Relaxed structures: Pnma Ru2Si(010) on Pnma Pd3B(001)

1 cell of Ru2Si(010) on 1 of Pd3B(001), with [100] along [100]; the film is strained by +4.0% and +3.0% in the plane and −3.9% along its normal. The learned potential PET-MAD placed the film on the substrate, for up to three pairs of terminations. DFT then relaxed up to 6 Å on each side of the interface, with the rest of the substrate held and the rest of the film rigid, and the same atoms of each slab alone.

The interface (10 B, 30 Pd, 24 Ru and 12 Si atoms), relaxed in r2SCAN+rVV10:
76
Lattice="5.4737 0 0 0 7.6083 0 0 0 35.84" pbc="T T F"
Pd 2.971 1.903 6.97
Pd 4.433 4.304 6.973
B 0.408 5.708 7.047
Pd 4.435 7.111 6.976
Pd 1.747 4.311 7.604
Pd 1.749 7.102 7.601
Pd 0.22 1.903 7.767
B 3.281 5.708 8.173
B 2.069 1.9 8.79
Pd 5.231 5.704 9.283
Pd 3.689 0.547 9.392
Pd 3.69 3.254 9.391
Pd 0.966 0.536 10.099
Pd 0.965 3.266 10.1
Pd 2.51 5.704 10.165
B 4.867 1.902 10.624
B 0.604 5.707 11.263
Pd 2.945 1.902 11.704
Pd 4.489 4.346 11.789
Pd 4.489 7.066 11.789
Pd 1.756 4.333 12.511
Pd 1.758 7.067 12.495
Pd 0.202 1.915 12.596
B 3.345 5.696 12.993
B 2.118 1.974 13.661
Pd 5.274 5.714 14.091
Pd 3.717 0.598 14.23
Pd 3.705 3.291 14.278
Pd 1.029 0.585 14.9
Pd 0.958 3.273 14.954
Pd 2.567 5.753 14.958
B 4.818 1.903 15.499
B 0.645 5.666 16.016
Pd 4.643 7.06 16.558
Pd 4.519 4.337 16.76
Pd 3.107 1.936 16.859
Pd 1.817 4.413 17.214
Pd 1.897 7.121 17.303
Pd 0.316 1.868 17.426
B 3.645 5.918 18
Si 4.185 2.707 19.123
Ru 4.276 0.136 19.205
Si 1.268 0.479 19.344
Ru 5.205 5.016 19.318
Ru 1.673 2.973 19.413
Ru 2.398 5.546 19.555
Ru 2.664 1.228 21.23
Ru 5.382 1.786 21.2
Ru 3.524 3.818 21.193
Si 3.772 6.485 21.245
Ru 0.673 6.77 21.204
Si 0.906 4.193 21.304
Si 1.42 0.418 23.146
Ru 2.445 5.618 23.122
Ru 4.394 0.088 23.188
Si 4.134 2.588 23.161
Ru 1.646 2.948 23.168
Ru 5.159 5.033 23.197
Ru 2.664 1.214 25.103
Ru 5.402 1.818 25.104
Ru 3.443 3.852 25.087
Si 0.974 4.245 25.09
Si 3.711 6.403 25.091
Ru 0.705 6.79 25.087
Ru 2.405 5.577 26.949
Si 1.355 0.381 27.042
Si 4.091 2.652 27.042
Ru 1.636 2.964 27.047
Ru 5.141 5.066 26.95
Ru 4.377 0.073 27.054
Ru 2.675 1.234 28.798
Ru 5.412 1.807 28.801
Ru 3.491 4.008 28.922
Si 0.805 4.133 28.936
Si 3.536 6.509 28.936
Ru 0.758 6.633 28.924

The slab of Pnma Pd3B(001) alone (10 B and 30 Pd atoms), relaxed in r2SCAN+rVV10:
40
Lattice="5.4737 0 0 0 7.6083 0 0 0 24" pbc="T T F"
Pd 2.971 1.903 6.818
Pd 4.433 4.304 6.82
Pd 4.435 7.111 6.823
B 0.408 5.708 6.894
Pd 1.749 7.102 7.449
Pd 1.747 4.311 7.452
Pd 0.22 1.903 7.615
B 3.281 5.708 8.021
B 2.069 1.9 8.638
Pd 5.231 5.704 9.13
Pd 3.689 0.547 9.239
Pd 3.69 3.254 9.238
Pd 0.966 0.536 9.947
Pd 0.965 3.266 9.947
Pd 2.51 5.704 10.012
B 4.867 1.902 10.472
B 0.604 5.707 11.111
Pd 2.945 1.902 11.552
Pd 4.489 4.346 11.637
Pd 4.489 7.066 11.637
Pd 0.207 1.902 12.432
Pd 1.748 4.352 12.363
Pd 1.749 7.06 12.363
B 3.356 5.706 12.903
B 2.129 1.902 13.518
Pd 3.716 0.537 14.048
Pd 3.715 3.267 14.048
Pd 5.263 5.706 13.992
Pd 0.969 0.547 14.754
Pd 0.968 3.258 14.753
Pd 2.513 5.706 14.879
B 4.809 1.902 15.344
B 0.574 5.706 15.993
Pd 2.951 1.902 16.365
Pd 4.487 4.311 16.527
Pd 4.487 7.101 16.527
B 3.153 5.706 17.128
Pd 0.233 1.902 17.159
Pd 1.706 4.297 17.178
Pd 1.706 7.115 17.178

The strained slab of Pnma Ru2Si(010) alone (24 Ru and 12 Si atoms), relaxed in r2SCAN+rVV10:
36
Lattice="5.4737 0 0 0 7.6083 0 0 0 23.04" pbc="T T F"
Ru 4.345 0.217 6.699
Si 1.579 0.359 6.688
Si 4.314 2.725 6.688
Ru 1.608 2.865 6.698
Ru 5.205 5.061 6.831
Ru 2.467 5.631 6.832
Ru 3.461 3.88 8.572
Si 1.029 4.207 8.602
Si 3.766 6.484 8.602
Ru 0.725 6.812 8.571
Ru 2.697 1.283 8.669
Ru 5.433 1.802 8.668
Si 1.441 0.447 10.544
Si 4.178 2.637 10.545
Ru 5.196 5.043 10.536
Ru 2.459 5.65 10.538
Ru 4.415 0.092 10.56
Ru 1.678 2.992 10.561
Ru 2.692 1.239 12.489
Ru 5.43 1.843 12.49
Ru 3.471 3.878 12.473
Si 1.002 4.27 12.476
Si 3.739 6.428 12.477
Ru 0.733 6.815 12.473
Ru 5.169 5.092 14.336
Ru 2.433 5.603 14.335
Ru 4.405 0.098 14.44
Si 1.383 0.406 14.428
Si 4.119 2.677 14.428
Ru 1.664 2.989 14.433
Ru 2.703 1.259 16.184
Ru 5.44 1.832 16.187
Ru 3.519 4.034 16.309
Si 0.833 4.159 16.322
Si 3.564 6.534 16.322
Ru 0.786 6.658 16.31
